Relaxed surfaces of SrNi4O8 (R-3m)

Miller indices refer to the conventional cell with roughly a = 5.6 Å, c = 17.9 Å. A slab's termination, or an adsorbate's site, needn't be the most stable one. Unless it was free, the lattice is the bulk crystal's, which may come from another functional.

A (01-12) slab (24 Ni, 48 O and 6 Sr atoms, net moment 2 μB), relaxed in r2SCAN with the first 26 atoms held:
78
Lattice="6.7953 0 0 0.0022 11.3242 0 0 0 26.6879" pbc="T T F"
O 6.748 1.339 11.999
O 6.749 4.329 11.999
O 6.75 7.001 11.999
O 6.751 9.991 11.999
Sr 2.075 0.003 12.283
Ni 5.472 0.003 12.283
Ni 5.473 2.834 12.283
Sr 2.076 5.665 12.283
Ni 5.473 5.665 12.283
Ni 5.474 8.496 12.283
O 4.196 1.34 12.566
O 4.197 4.329 12.566
O 4.197 7.002 12.566
O 4.198 9.991 12.566
O 5.522 0.004 14.175
O 5.523 5.666 14.175
O 5.503 2.834 14.268
O 5.504 8.497 14.268
Ni 4.292 1.419 14.432
Ni 4.293 4.25 14.432
Ni 4.293 7.081 14.432
Ni 4.294 9.913 14.432
O 3.082 0.004 14.596
O 3.083 5.666 14.596
O 3.062 2.835 14.689
O 3.063 8.497 14.689
O 2.301 1.44 7.689
O 2.299 4.227 7.681
O 2.3 7.101 7.679
O 2.303 9.888 7.69
Ni 1.168 0.002 8.012
Ni 1.138 2.834 8.026
Ni 1.168 5.664 8.012
Ni 1.14 8.494 8.025
Sr 4.274 2.834 8.149
Sr 4.275 8.493 8.15
O 6.674 1.425 8.248
O 6.671 4.241 8.248
O 6.672 7.087 8.248
O 6.676 9.903 8.248
O 1.112 0.001 9.997
O 1.104 2.834 10.027
O 1.112 5.663 9.996
O 1.105 8.495 10.026
Ni 6.691 1.412 10.138
Ni 6.69 4.254 10.138
Ni 6.691 7.074 10.138
Ni 6.692 9.916 10.138
O 5.475 2.833 10.269
O 5.476 8.496 10.269
O 5.441 0.002 10.374
O 5.441 5.664 10.374
O 4.35 1.477 16.291
O 4.349 4.194 16.291
O 4.351 7.139 16.291
O 4.35 9.856 16.291
Ni 3.047 0.004 16.503
Ni 3.075 2.835 16.535
Ni 3.048 5.666 16.503
Ni 3.076 8.497 16.535
O 1.801 1.509 16.701
O 1.799 4.16 16.698
O 1.802 7.171 16.701
O 1.8 9.822 16.698
Sr 6.404 2.837 16.852
Sr 6.405 8.499 16.852
O 3.142 0.003 18.323
O 3.143 5.666 18.323
O 3.167 2.835 18.374
O 3.168 8.497 18.374
Ni 1.943 1.411 18.646
Ni 1.945 4.258 18.648
Ni 1.945 7.074 18.646
Ni 1.946 9.92 18.648
O 0.871 0.005 19.014
O 0.845 2.835 19.018
O 0.872 5.667 19.014
O 0.846 8.497 19.018

A (01-18) slab (48 Ni, 96 O and 12 Sr atoms), relaxed in r2SCAN with the first 66 atoms held:
156
Lattice="11.3242 0 0 5.663 14.3714 0 0 0 28.1318" pbc="T T F"
O 2.833 2.832 11.815
O 8.496 2.832 11.815
O 4.329 7.396 11.765
O 7.001 7.396 11.765
O 9.991 7.396 11.765
O 12.663 7.396 11.765
O 5.664 2.904 11.878
O 11.326 2.904 11.878
Ni 2.834 6.204 12.301
Ni 5.665 6.204 12.301
Ni 8.496 6.204 12.301
Ni 11.327 6.204 12.301
Sr 8.496 13.389 12.301
Sr 14.159 13.389 12.301
O 5.666 9.503 12.725
O 11.328 9.503 12.725
O 4.329 5.011 12.838
O 7.001 5.011 12.837
O 9.991 5.011 12.838
O 12.663 5.011 12.837
O 8.496 9.575 12.788
O 14.159 9.575 12.788
Ni 4.25 8.435 13.318
Ni 7.081 8.435 13.318
Ni 9.912 8.435 13.318
Ni 12.743 8.435 13.318
O 5.666 7.296 13.848
O 11.328 7.296 13.848
O 7.161 11.859 13.798
O 9.833 11.859 13.798
O 12.823 11.859 13.798
O 15.496 11.859 13.798
O 8.496 7.367 13.91
O 14.158 7.367 13.91
Sr 5.666 3.481 14.334
Sr 11.328 3.481 14.334
Ni 5.666 10.667 14.334
Ni 8.497 10.667 14.334
Ni 11.328 10.667 14.334
Ni 14.159 10.667 14.334
O 5.666 14.038 14.82
O 8.498 13.966 14.758
O 11.329 14.038 14.82
O 14.16 13.966 14.758
O 4.171 9.474 14.87
O 7.161 9.474 14.87
O 9.833 9.474 14.87
O 12.823 9.474 14.87
Ni 7.082 12.898 15.35
Ni 9.913 12.898 15.35
Ni 12.744 12.898 15.35
Ni 15.575 12.898 15.35
O 1.341 1.951 15.83
O 4.33 1.951 15.831
O 7.003 1.951 15.83
O 9.992 1.951 15.831
O 5.666 11.83 15.943
O 8.498 11.759 15.88
O 11.328 11.83 15.943
O 14.16 11.759 15.88
Ni 2.835 0.758 16.367
Ni 5.666 0.758 16.367
Ni 8.497 0.758 16.367
Ni 11.328 0.758 16.367
Sr 8.498 7.944 16.367
Sr 14.16 7.944 16.367
O 9.906 12.749 7.929
O 15.568 12.749 7.929
O 7.083 12.751 7.928
O 12.745 12.751 7.928
Ni 5.664 11.632 8.446
Ni 11.326 11.632 8.446
Ni 8.494 11.591 8.458
Ni 14.156 11.591 8.458
O 2.833 0.636 8.816
O 5.663 0.643 8.846
O 8.495 0.636 8.816
O 11.326 0.643 8.846
O 7.058 10.489 8.846
O 12.72 10.489 8.847
O 4.269 10.494 8.858
O 9.931 10.494 8.858
Ni 7.074 13.894 9.368
Ni 9.917 13.894 9.368
Ni 12.736 13.894 9.368
Ni 15.579 13.894 9.368
O 1.402 2.861 9.782
O 4.264 2.861 9.782
O 7.064 2.861 9.782
O 9.926 2.861 9.782
O 5.664 12.876 10.033
O 8.495 12.851 9.991
O 11.326 12.876 10.033
O 14.157 12.852 9.991
Sr 5.663 9.06 10.221
Sr 11.325 9.059 10.222
Ni 2.833 1.765 10.295
Ni 5.664 1.759 10.349
Ni 8.495 1.766 10.295
Ni 11.326 1.759 10.349
O 2.833 5.011 10.719
O 8.496 5.011 10.719
O 5.665 5.119 10.768
O 11.327 5.119 10.768
O 1.438 0.674 10.902
O 4.228 0.674 10.901
O 7.1 0.674 10.902
O 9.89 0.674 10.901
Ni 4.245 3.979 11.285
Ni 7.084 3.979 11.285
Ni 9.907 3.979 11.285
Ni 12.746 3.979 11.285
O 2.816 4.132 16.797
O 5.649 4.093 16.773
O 8.478 4.132 16.797
O 11.311 4.093 16.772
O 7.012 13.93 16.893
O 12.674 13.93 16.893
O 9.984 13.954 16.875
O 15.646 13.954 16.875
Ni 1.394 3.035 17.359
Ni 4.244 3.036 17.36
Ni 7.056 3.035 17.359
Ni 9.907 3.036 17.36
O 4.129 6.432 17.615
O 7.125 6.43 17.604
O 9.791 6.433 17.615
O 12.787 6.43 17.604
Sr 6.821 10.696 17.772
Sr 12.483 10.696 17.772
O 5.654 1.896 17.921
O 11.317 1.896 17.92
O 2.82 1.963 18.009
O 8.482 1.963 18.009
Ni 2.797 5.369 18.273
Ni 5.627 5.426 18.322
Ni 8.459 5.369 18.273
Ni 11.289 5.426 18.322
O 8.372 8.911 18.635
O 14.035 8.911 18.635
O 5.601 8.892 18.715
O 11.263 8.892 18.715
O 4.176 4.166 18.903
O 7.096 4.164 18.903
O 9.838 4.166 18.903
O 12.758 4.164 18.903
Ni 6.99 7.723 19.158
Ni 12.652 7.723 19.159
Ni 4.185 7.754 19.152
Ni 9.847 7.754 19.152
O 2.778 6.579 19.713
O 8.44 6.579 19.713
O 5.581 6.721 19.816
O 11.243 6.722 19.817
Sr 2.807 2.856 20.139
Sr 8.469 2.857 20.139
